Relaxed structures from a DFT study of interstitial P in InP (F-43m)

They can include metastable forms, forms that only their symmetry keeps from distorting, and reference structures, such as a clean host or a free molecule. Many lattices were held, and may come from another functional. Learned potentials proposed many of the starting structures, and made any amorphous part.

A supercell with the defect (108 In and 109 P atoms, charge -1), relaxed in r2SCAN:
217
Lattice="0 0 17.7201 0 17.7203 0 -17.7203 0 0" pbc="T T T"
In -5.904 0.002 0.022
In -8.862 2.951 0.003
In -2.962 2.981 0.004
In -11.814 5.907 0.002
In -5.915 5.913 0.007
In -14.767 8.872 -0.002
In -8.866 8.865 0.004
In -11.831 11.826 0.004
In -5.887 11.816 0.012
In -0.021 11.863 0.015
In -14.863 14.794 0.019
In -8.848 14.765 0.003
P -0.875 15.706 0.565
P -4.373 13.324 1.396
P -16.258 1.488 1.467
P -10.336 1.469 1.477
P -4.416 1.488 1.486
P -13.287 4.428 1.474
P -7.387 4.428 1.481
P -1.477 4.449 1.477
P -16.241 7.39 1.477
P -10.337 7.382 1.477
P -4.432 7.39 1.476
P -13.289 10.335 1.486
P -7.384 10.336 1.47
P -1.477 10.342 1.476
P -10.337 13.294 1.477
P -13.305 16.236 1.466
P -7.37 16.236 1.487
P -16.299 13.324 1.558
P -2.071 15.706 2.381
In -14.77 0.001 2.933
In -14.759 5.913 2.947
In -14.786 11.818 2.941
In -2.932 11.861 2.939
In -11.825 14.767 2.95
In -5.809 14.796 2.931
In -17.713 2.983 2.95
In -11.812 2.95 2.951
In -5.909 2.951 2.957
In -8.86 5.908 2.952
In -2.959 5.916 2.958
In -11.807 8.866 2.951
In -5.905 8.87 2.956
In -0.001 8.872 2.957
In -8.843 11.829 2.951
In -8.851 17.715 2.957
In -3.008 0.129 3.139
In -17.691 14.691 3.281
P -13.295 1.478 4.423
P -7.385 1.476 4.442
P -16.23 4.443 4.432
P -10.338 4.431 4.425
P -4.435 4.435 4.433
P -13.273 7.377 4.425
P -7.386 7.386 4.424
P -1.477 7.389 4.432
P -16.226 10.315 4.446
P -10.324 10.342 4.42
P -4.424 10.357 4.41
P -13.288 13.278 4.431
P -7.342 13.312 4.396
P -10.338 16.239 4.425
P -1.441 1.576 4.51
P -16.158 16.283 4.519
P -1.478 13.113 4.619
P -4.506 16.277 4.552
In 0.001 0.012 5.928
In -14.766 2.952 5.908
In -8.865 2.957 5.9
In -11.807 5.905 5.904
In -5.918 5.908 5.902
In 0 5.911 5.905
In -14.748 8.844 5.904
In -8.862 8.861 5.9
In -2.965 8.868 5.896
In -11.807 11.806 5.898
In -5.907 11.817 5.898
In -8.846 14.755 5.883
In -2.961 14.753 5.909
In -11.817 17.717 5.898
In -5.975 -0.001 5.992
In -2.963 3.002 5.957
In -17.696 11.683 6.027
In -14.719 14.75 5.954
P -16.234 1.488 7.404
P -10.341 1.478 7.377
P -4.44 1.489 7.401
P -13.284 4.43 7.379
P -7.391 4.43 7.38
P -1.464 4.453 7.409
P -16.231 7.374 7.384
P -10.334 7.383 7.381
P -4.441 7.384 7.372
P -13.277 10.327 7.378
P -7.386 10.336 7.374
P -16.228 13.271 7.404
P -10.328 13.284 7.367
P -4.442 13.28 7.403
P -13.263 16.248 7.412
P -7.434 16.222 7.431
P -1.477 16.239 7.385
P -1.498 10.256 7.465
In -5.916 8.857 8.85
In -14.761 0.001 8.87
In -8.883 0.005 8.875
In -17.715 2.96 8.875
In -11.811 2.956 8.856
In -5.916 2.962 8.866
In -14.756 5.903 8.86
In -8.863 5.904 8.858
In -2.966 5.91 8.852
In -17.705 8.811 8.897
In -11.81 8.855 8.861
In -14.744 11.8 8.867
In -8.865 11.808 8.85
In -2.965 11.805 8.874
In -17.718 14.759 8.859
In -11.792 14.755 8.859
In -5.916 14.754 8.873
In -2.957 17.718 8.857
P -13.278 1.481 10.337
P -7.394 1.482 10.336
P -1.477 1.475 10.337
P -16.234 4.44 10.341
P -10.337 4.429 10.337
P -4.439 4.439 10.334
P -1.478 7.343 10.337
P -13.284 7.381 10.34
P -7.388 7.381 10.334
P -16.227 10.321 10.334
P -10.337 10.333 10.337
P -4.447 10.321 10.339
P -13.27 13.28 10.333
P -7.403 13.279 10.34
P -1.477 13.284 10.337
P -16.242 16.241 10.337
P -10.336 16.236 10.336
P -4.433 16.239 10.336
In -11.788 0.004 11.797
In -5.912 0.001 11.803
In -14.757 2.961 11.802
In -8.864 2.956 11.82
In -2.958 2.959 11.8
In -17.707 5.912 11.821
In -11.811 5.905 11.815
In -5.915 5.904 11.814
In -2.969 8.813 11.777
In -14.756 8.857 11.825
In -8.865 8.855 11.813
In -17.711 11.803 11.799
In -11.809 11.807 11.821
In -5.929 11.799 11.806
In -14.757 14.757 11.801
In -8.881 14.753 11.815
In -2.956 14.76 11.815
In -17.718 17.718 11.819
P -1.456 10.256 13.21
P -13.239 16.224 13.241
P -16.233 1.491 13.271
P -10.332 1.478 13.297
P -4.439 1.488 13.27
P -13.284 4.43 13.291
P -7.387 4.43 13.293
P -1.489 4.454 13.264
P -16.233 7.385 13.302
P -10.339 7.382 13.293
P -4.442 7.374 13.29
P -13.288 10.338 13.301
P -7.396 10.326 13.295
P -16.231 13.28 13.269
P -10.347 13.283 13.307
P -4.446 13.271 13.27
P -7.41 16.248 13.261
P -1.476 16.237 13.289
In -2.978 11.683 14.649
In -14.697 0.004 14.682
In -2.954 0.01 14.744
In -17.708 3.003 14.717
In -5.957 14.75 14.721
In -11.808 2.957 14.771
In -5.908 2.951 14.766
In -14.754 5.91 14.771
In -8.867 5.902 14.768
In -2.955 5.911 14.767
In -5.924 8.843 14.769
In -17.709 8.87 14.778
In -11.813 8.859 14.773
In -14.769 11.819 14.775
In -8.866 11.805 14.776
In -17.713 14.751 14.764
In -11.828 14.757 14.79
In -8.857 17.717 14.773
P -1.477 13.116 16.057
P -16.164 16.276 16.117
P -13.286 1.477 16.232
P -1.513 1.577 16.162
P -16.237 4.437 16.239
P -10.336 4.43 16.249
P -4.443 4.442 16.242
P -7.4 7.377 16.249
P -1.476 7.388 16.241
P -4.449 10.314 16.228
P -7.386 13.276 16.244
P -10.335 16.24 16.248
P -4.517 16.284 16.155
P -7.379 1.478 16.251
P -13.287 7.387 16.25
P -10.349 10.34 16.254
P -16.25 10.357 16.264
P -13.33 13.31 16.277
In -2.982 14.696 17.394
In -17.663 0.131 17.529
In -14.764 2.952 17.715
In -17.714 5.916 17.715
In -2.954 8.872 17.717
In -11.822 17.715 17.717
